Relaxed structures: P63/mmc Cr2AlC(0001) on Fm-3m Al(111)

7 cells of Cr2AlC(0001) on 7 of Al(111), with [4-510] along [2-31]; the film is strained by −0.4% and −0.4% in the plane and +0.1% along its normal. The learned potential PET-MAD placed the film on the substrate, for up to three pairs of terminations. DFT then relaxed up to 6 Å on each side of the interface, with the rest of the substrate held and the rest of the film rigid, and the same atoms of each slab alone.

The interface (56 Al, 14 C and 28 Cr atoms), relaxed in r2SCAN+rVV10:
98
Lattice="-1.4063 7.3076 0 -5.6254 -4.8717 0 0 0 38.4" pbc="T T F"
Al -5.627 -1.633 7.034
Al -2.814 -1.633 7.034
Al -4.221 0.803 7.034
Al -1.408 0.803 7.034
Al -5.627 3.239 7.034
Al -2.814 3.239 7.034
Al -1.408 5.675 7.034
Al -5.624 -3.252 9.353
Al -4.217 -0.816 9.353
Al -1.405 -0.816 9.353
Al -5.624 1.62 9.353
Al -2.811 1.62 9.353
Al -4.217 4.056 9.353
Al -1.405 4.056 9.353
Al -4.219 -2.436 11.649
Al -5.625 0 11.649
Al -2.813 0 11.649
Al 0 0 11.649
Al -4.219 2.436 11.649
Al -1.406 2.436 11.649
Al -2.813 4.872 11.649
Al -5.625 -1.624 13.946
Al -2.813 -1.624 13.946
Al -4.219 0.812 13.946
Al -1.406 0.812 13.946
Al -5.625 3.248 13.946
Al -2.813 3.248 13.946
Al -1.406 5.684 13.946
Al -5.615 -3.265 16.235
Al -2.817 1.636 16.236
Al -4.225 -0.812 16.262
Al -1.425 -0.825 16.258
Al -5.64 1.628 16.284
Al -4.23 4.056 16.257
Al -1.409 4.062 16.266
Al -1.237 2.389 18.449
Al -2.989 0.142 18.492
Al -4.195 -2.476 18.607
Al -5.646 0.052 18.636
Al -4.16 2.564 18.574
Al -2.795 4.843 18.609
Al -1.559 7.159 18.579
Cr -5.278 -3.999 20.732
Cr -4.906 -1.264 20.72
Cr -2.226 -0.252 20.749
Cr -4.499 1.454 20.726
Cr -4.109 4.276 20.721
Cr -1.476 5.369 20.717
Cr -1.94 2.575 20.75
C -4.291 -2.764 21.815
C -3.871 -0.017 21.783
C -1.277 1.064 21.772
C -6.097 1.761 21.775
C -3.515 2.775 21.8
C -0.894 3.835 21.77
C -3.086 5.562 21.799
Cr -5.912 -2.534 22.861
Cr -3.283 -1.505 22.868
Cr -0.661 -0.45 22.864
Cr -5.504 0.232 22.86
Cr -2.888 1.268 22.86
Cr -5.103 3.015 22.867
Cr -2.492 4.066 22.866
Al -5.3 -4.05 24.947
Al -4.898 -1.268 24.946
Al -2.282 -0.227 24.947
Al -4.497 1.509 24.944
Al -1.886 2.556 24.946
Al -4.093 4.296 24.95
Al -1.48 5.342 24.943
Cr -5.902 -2.549 27.026
Cr -3.29 -1.505 27.026
Cr -0.678 -0.461 27.026
Cr -5.5 0.235 27.026
Cr -2.888 1.279 27.026
Cr -5.098 3.019 27.026
Cr -2.486 4.062 27.026
C -4.296 -2.781 28.111
C -3.894 0.003 28.111
C -1.282 1.046 28.111
C -6.104 1.743 28.111
C -3.492 2.786 28.111
C -0.881 3.83 28.111
C -3.091 5.57 28.111
Cr -5.3 -4.058 29.173
Cr -4.898 -1.274 29.173
Cr -2.286 -0.23 29.173
Cr -4.496 1.51 29.173
Cr -1.884 2.554 29.173
Cr -4.094 4.294 29.173
Cr -1.482 5.338 29.173
Al -5.901 -2.546 31.353
Al -3.289 -1.502 31.353
Al -0.678 -0.458 31.353
Al -5.499 0.238 31.353
Al -2.888 1.282 31.353
Al -5.098 3.022 31.353
Al -2.486 4.066 31.353

The strained slab of P63/mmc Cr2AlC(0001) alone (14 Al, 14 C and 28 Cr atoms), relaxed in r2SCAN+rVV10:
56
Lattice="-1.4063 7.3076 0 -5.6254 -4.8717 0 0 0 24" pbc="T T F"
Cr -5.3 -4.059 6.719
Cr -4.899 -1.276 6.718
Cr -2.287 -0.231 6.718
Cr -4.497 1.509 6.718
Cr -1.885 2.553 6.718
Cr -4.095 4.292 6.719
Cr -1.483 5.336 6.718
C -4.296 -2.783 7.73
C -3.895 0.001 7.729
C -1.283 1.045 7.73
C -6.105 1.741 7.73
C -3.493 2.785 7.729
C -0.881 3.829 7.73
C -3.091 5.569 7.729
Cr -5.905 -2.551 8.823
Cr -3.293 -1.507 8.823
Cr -0.681 -0.463 8.823
Cr -5.503 0.233 8.823
Cr -2.891 1.276 8.823
Cr -5.101 3.017 8.823
Cr -2.489 4.06 8.823
Al -5.301 -4.06 10.912
Al -4.899 -1.276 10.912
Al -2.287 -0.232 10.912
Al -4.497 1.508 10.912
Al -1.885 2.552 10.912
Al -4.095 4.292 10.912
Al -1.483 5.336 10.912
Cr -5.903 -2.555 12.997
Cr -3.291 -1.511 12.997
Cr -0.679 -0.467 12.997
Cr -5.501 0.229 12.997
Cr -2.889 1.273 12.997
Cr -5.099 3.013 12.997
Cr -2.487 4.057 12.997
C -4.297 -2.787 14.083
C -3.895 -0.003 14.083
C -1.283 1.041 14.083
C -6.105 1.737 14.083
C -3.493 2.781 14.083
C -0.881 3.825 14.083
C -3.091 5.565 14.083
Cr -5.3 -4.063 15.145
Cr -4.899 -1.279 15.145
Cr -2.287 -0.235 15.145
Cr -4.497 1.505 15.145
Cr -1.885 2.549 15.145
Cr -4.095 4.288 15.145
Cr -1.483 5.332 15.145
Al -5.902 -2.551 17.325
Al -3.29 -1.507 17.325
Al -0.678 -0.464 17.325
Al -5.5 0.232 17.325
Al -2.888 1.276 17.325
Al -5.098 3.016 17.325
Al -2.486 4.06 17.325
